Relaxed structures from a DFT study of SiH3SiH2 adsorbed on Ru(0001) precovered with 11.8 O per nm²

They can include metastable forms and reference structures, such as a clean host or a free molecule. Learned potentials proposed many of the starting structures, and made any amorphous part.

A slab (H5O12Ru64Si2), relaxed in rev-vdW-DF2 with the first 32 atoms held:
83
Lattice="10.8425 0 0 -5.4212 9.3898 0 0 0 25" pbc="T T F"
Ru 0 1.565 6
Ru 2.711 1.565 6
Ru 5.421 1.565 6
Ru 8.132 1.565 6
Ru -1.355 3.912 6
Ru 1.355 3.912 6
Ru 4.066 3.912 6
Ru 6.777 3.912 6
Ru -2.711 6.26 6
Ru 0 6.26 6
Ru 2.711 6.26 6
Ru 5.421 6.26 6
Ru -4.066 8.607 6
Ru -1.355 8.607 6
Ru 1.355 8.607 6
Ru 4.066 8.607 6
Ru 1.355 0.783 8.138
Ru 4.066 0.783 8.138
Ru 6.777 0.783 8.138
Ru 9.487 0.783 8.138
Ru 0 3.13 8.138
Ru 2.711 3.13 8.138
Ru 5.421 3.13 8.138
Ru 8.132 3.13 8.138
Ru -1.355 5.477 8.138
Ru 1.355 5.477 8.138
Ru 4.066 5.477 8.138
Ru 6.777 5.477 8.138
Ru -2.711 7.825 8.138
Ru 0 7.825 8.138
Ru 2.711 7.825 8.138
Ru 5.421 7.825 8.138
Ru 6.773 3.918 10.244
Ru 2.717 6.275 10.237
Ru -1.361 8.605 10.248
Ru -0.01 1.565 10.26
Ru 2.707 1.556 10.263
Ru 5.417 1.566 10.29
Ru 8.129 1.562 10.264
Ru -1.361 3.906 10.256
Ru 1.351 3.932 10.277
Ru 4.065 3.922 10.261
Ru -2.73 6.272 10.272
Ru 0.015 6.26 10.278
Ru 5.418 6.267 10.263
Ru -4.08 8.607 10.264
Ru 1.358 8.601 10.267
Ru 4.062 8.613 10.277
Ru 2.694 3.144 12.409
Ru 0 3.173 12.355
Ru 8.14 3.176 12.397
Ru -1.371 5.465 12.359
Ru 6.814 5.482 12.405
Ru -2.704 7.785 12.406
Ru -0.036 7.791 12.405
Ru 1.348 0.806 12.472
Ru 4.059 0.767 12.503
Ru 6.772 0.779 12.489
Ru 9.476 0.81 12.476
Ru 5.426 3.136 12.506
Ru 1.274 5.416 12.457
Ru 4.032 5.464 12.47
Ru 2.68 7.81 12.472
Ru 5.433 7.82 12.472
O 2.673 1.624 13.675
O 5.423 1.558 13.704
O -0.008 1.691 13.657
O 8.153 1.652 13.667
O 3.999 3.912 13.684
O 6.877 3.982 13.687
O 2.627 6.21 13.668
O 5.475 6.24 13.657
O -1.374 8.479 13.686
O 1.297 8.542 13.674
O -4.024 8.565 13.666
O 4.062 8.606 13.681
H -1.64 5.557 14.092
Si -0.066 5.116 14.482
H -0.286 3.777 15.122
H -0.06 7.992 15.967
Si 0.422 6.617 16.251
H 1.896 6.579 16.466
H -0.28 6.044 17.438

A slab (H5O12Ru64Si2), relaxed in rev-vdW-DF2 with the first 32 atoms held:
83
Lattice="10.8425 0 0 -5.4212 9.3898 0 0 0 25" pbc="T T F"
Ru 0 1.565 6
Ru 2.711 1.565 6
Ru 5.421 1.565 6
Ru 8.132 1.565 6
Ru -1.355 3.912 6
Ru 1.355 3.912 6
Ru 4.066 3.912 6
Ru 6.777 3.912 6
Ru -2.711 6.26 6
Ru 0 6.26 6
Ru 2.711 6.26 6
Ru 5.421 6.26 6
Ru -4.066 8.607 6
Ru -1.355 8.607 6
Ru 1.355 8.607 6
Ru 4.066 8.607 6
Ru 1.355 0.783 8.138
Ru 4.066 0.783 8.138
Ru 6.777 0.783 8.138
Ru 9.487 0.783 8.138
Ru 0 3.13 8.138
Ru 2.711 3.13 8.138
Ru 5.421 3.13 8.138
Ru 8.132 3.13 8.138
Ru -1.355 5.477 8.138
Ru 1.355 5.477 8.138
Ru 4.066 5.477 8.138
Ru 6.777 5.477 8.138
Ru -2.711 7.825 8.138
Ru 0 7.825 8.138
Ru 2.711 7.825 8.138
Ru 5.421 7.825 8.138
Ru -0.011 1.55 10.237
Ru 6.775 3.919 10.248
Ru -1.362 8.608 10.244
Ru 2.702 1.561 10.262
Ru 5.417 1.569 10.291
Ru 8.14 1.565 10.268
Ru -1.347 3.9 10.274
Ru 1.339 3.908 10.273
Ru 4.072 3.92 10.262
Ru -2.731 6.271 10.273
Ru 0.003 6.267 10.255
Ru 2.703 6.268 10.26
Ru 5.416 6.272 10.264
Ru -4.074 8.607 10.264
Ru 1.358 8.611 10.263
Ru 4.059 8.609 10.278
Ru 2.69 3.14 12.408
Ru 0.015 3.229 12.444
Ru 8.144 3.18 12.404
Ru -1.351 5.496 12.358
Ru 1.318 5.456 12.353
Ru 6.815 5.491 12.409
Ru -2.696 7.79 12.405
Ru -0.036 7.795 12.397
Ru 1.347 0.82 12.472
Ru 4.062 0.776 12.507
Ru 6.778 0.791 12.488
Ru 9.484 0.819 12.48
Ru 5.433 3.145 12.505
Ru 4.04 5.472 12.472
Ru 2.68 7.82 12.477
Ru 5.43 7.818 12.472
O 2.676 1.625 13.683
O 5.428 1.568 13.703
O 0.003 1.67 13.672
O 8.154 1.651 13.674
O 3.996 3.916 13.675
O 6.879 3.991 13.688
O 2.59 6.198 13.664
O 5.478 6.244 13.667
O -1.365 8.485 13.688
O -4.023 8.572 13.657
O 1.291 8.551 13.666
O 4.064 8.61 13.683
H -1.547 5.711 14.083
Si -0.466 4.482 14.489
H -1.422 3.621 15.262
H 1.098 6.956 15.84
H 2.272 4.794 16.085
Si 0.959 5.497 16.091
H 0.259 5.259 17.389

A slab (H5O12Ru64Si2), relaxed in rev-vdW-DF2 with the first 32 atoms held:
83
Lattice="10.8425 0 0 -5.4212 9.3898 0 0 0 25" pbc="T T F"
Ru 0 1.565 6
Ru 2.711 1.565 6
Ru 5.421 1.565 6
Ru 8.132 1.565 6
Ru -1.355 3.912 6
Ru 1.355 3.912 6
Ru 4.066 3.912 6
Ru 6.777 3.912 6
Ru -2.711 6.26 6
Ru 0 6.26 6
Ru 2.711 6.26 6
Ru 5.421 6.26 6
Ru -4.066 8.607 6
Ru -1.355 8.607 6
Ru 1.355 8.607 6
Ru 4.066 8.607 6
Ru 1.355 0.783 8.138
Ru 4.066 0.783 8.138
Ru 6.777 0.783 8.138
Ru 9.487 0.783 8.138
Ru 0 3.13 8.138
Ru 2.711 3.13 8.138
Ru 5.421 3.13 8.138
Ru 8.132 3.13 8.138
Ru -1.355 5.477 8.138
Ru 1.355 5.477 8.138
Ru 4.066 5.477 8.138
Ru 6.777 5.477 8.138
Ru -2.711 7.825 8.138
Ru 0 7.825 8.138
Ru 2.711 7.825 8.138
Ru 5.421 7.825 8.138
Ru 1.355 3.904 10.234
Ru 4.062 3.908 10.246
Ru 5.422 6.265 10.246
Ru 4.075 8.612 10.235
Ru -0.009 1.57 10.273
Ru 2.71 1.576 10.269
Ru 5.416 1.572 10.266
Ru 8.126 1.572 10.272
Ru -1.362 3.913 10.271
Ru 6.774 3.913 10.293
Ru -2.719 6.261 10.266
Ru -0.014 6.268 10.271
Ru 2.707 6.265 10.32
Ru -4.075 8.598 10.265
Ru -1.362 8.611 10.253
Ru 1.343 8.617 10.272
Ru 1.358 0.782 12.364
Ru 4.003 0.796 12.421
Ru 9.539 0.783 12.418
Ru 0.023 3.086 12.417
Ru 2.691 3.115 12.399
Ru 1.374 5.495 12.418
Ru 4.034 5.493 12.402
Ru 2.714 7.803 12.425
Ru -2.753 7.872 12.421
Ru 5.424 7.854 12.4
Ru 6.772 0.784 12.508
Ru 5.388 3.121 12.479
Ru 8.161 3.114 12.478
Ru -1.356 5.481 12.506
Ru 6.769 5.507 12.474
Ru 0.016 7.817 12.481
O 1.373 3.892 13.645
O 8.214 1.548 13.68
O 5.323 1.553 13.69
O -1.3 3.852 13.681
O 3.989 3.93 13.66
O 6.774 3.914 13.666
O -2.75 6.347 13.687
O 0.059 6.251 13.691
O 5.366 6.313 13.65
O 1.396 8.563 13.691
O 4.111 8.613 13.659
O -1.435 8.656 13.664
Si 1.31 0.982 14.861
H 0.04 1.67 15.268
H 2.438 1.877 15.284
H 5.828 7.449 15.913
H -2.595 7.798 16.059
Si -3.935 8.435 16.198
H -4.094 8.96 17.59

A slab (H5O12Ru64Si2), relaxed in rev-vdW-DF2 with the first 32 atoms held:
83
Lattice="10.8425 0 0 -5.4212 9.3898 0 0 0 25" pbc="T T F"
Ru 0 1.565 6
Ru 2.711 1.565 6
Ru 5.421 1.565 6
Ru 8.132 1.565 6
Ru -1.355 3.912 6
Ru 1.355 3.912 6
Ru 4.066 3.912 6
Ru 6.777 3.912 6
Ru -2.711 6.26 6
Ru 0 6.26 6
Ru 2.711 6.26 6
Ru 5.421 6.26 6
Ru -4.066 8.607 6
Ru -1.355 8.607 6
Ru 1.355 8.607 6
Ru 4.066 8.607 6
Ru 1.355 0.783 8.138
Ru 4.066 0.783 8.138
Ru 6.777 0.783 8.138
Ru 9.487 0.783 8.138
Ru 0 3.13 8.138
Ru 2.711 3.13 8.138
Ru 5.421 3.13 8.138
Ru 8.132 3.13 8.138
Ru -1.355 5.477 8.138
Ru 1.355 5.477 8.138
Ru 4.066 5.477 8.138
Ru 6.777 5.477 8.138
Ru -2.711 7.825 8.138
Ru 0 7.825 8.138
Ru 2.711 7.825 8.138
Ru 5.421 7.825 8.138
Ru 5.414 1.586 10.242
Ru 4.083 3.905 10.247
Ru -0.007 1.584 10.256
Ru 2.701 1.573 10.304
Ru 8.126 1.568 10.306
Ru -1.34 3.906 10.254
Ru 1.336 3.913 10.258
Ru 6.755 3.91 10.25
Ru -2.711 6.28 10.256
Ru 2.696 6.282 10.257
Ru 5.418 6.267 10.305
Ru -4.06 8.601 10.251
Ru -1.359 8.607 10.25
Ru 1.356 8.601 10.252
Ru 4.053 8.605 10.255
Ru -0.004 6.295 10.35
Ru 1.373 0.793 12.421
Ru 4.043 0.797 12.404
Ru 6.796 0.78 12.413
Ru 9.467 0.796 12.425
Ru 2.712 3.102 12.423
Ru 5.418 3.131 12.449
Ru 8.123 3.099 12.415
Ru -1.356 5.476 12.429
Ru 1.353 5.477 12.441
Ru 4.099 5.475 12.406
Ru 6.754 5.489 12.42
Ru 5.42 7.801 12.421
Ru -0.002 3.135 12.459
Ru -2.717 7.829 12.458
Ru 2.708 7.835 12.469
Ru 0.006 7.753 12.647
O 5.422 1.553 13.637
O 2.773 6.237 13.646
O 0.002 1.557 13.653
O -1.388 3.884 13.654
O 1.375 3.896 13.667
O 4.061 3.907 13.659
O 6.78 3.911 13.652
O -2.736 6.25 13.666
O -4.083 8.612 13.654
O 4.085 8.612 13.654
O -1.424 8.7 13.691
O 1.419 8.692 13.723
Si 0.044 6.701 15.072
H -0.358 5.276 15.25
H 1.461 6.835 15.515
H -2.759 7.992 16.084
H 4.578 0.129 16.313
Si -1.308 8.105 16.389
H -1.061 7.585 17.774
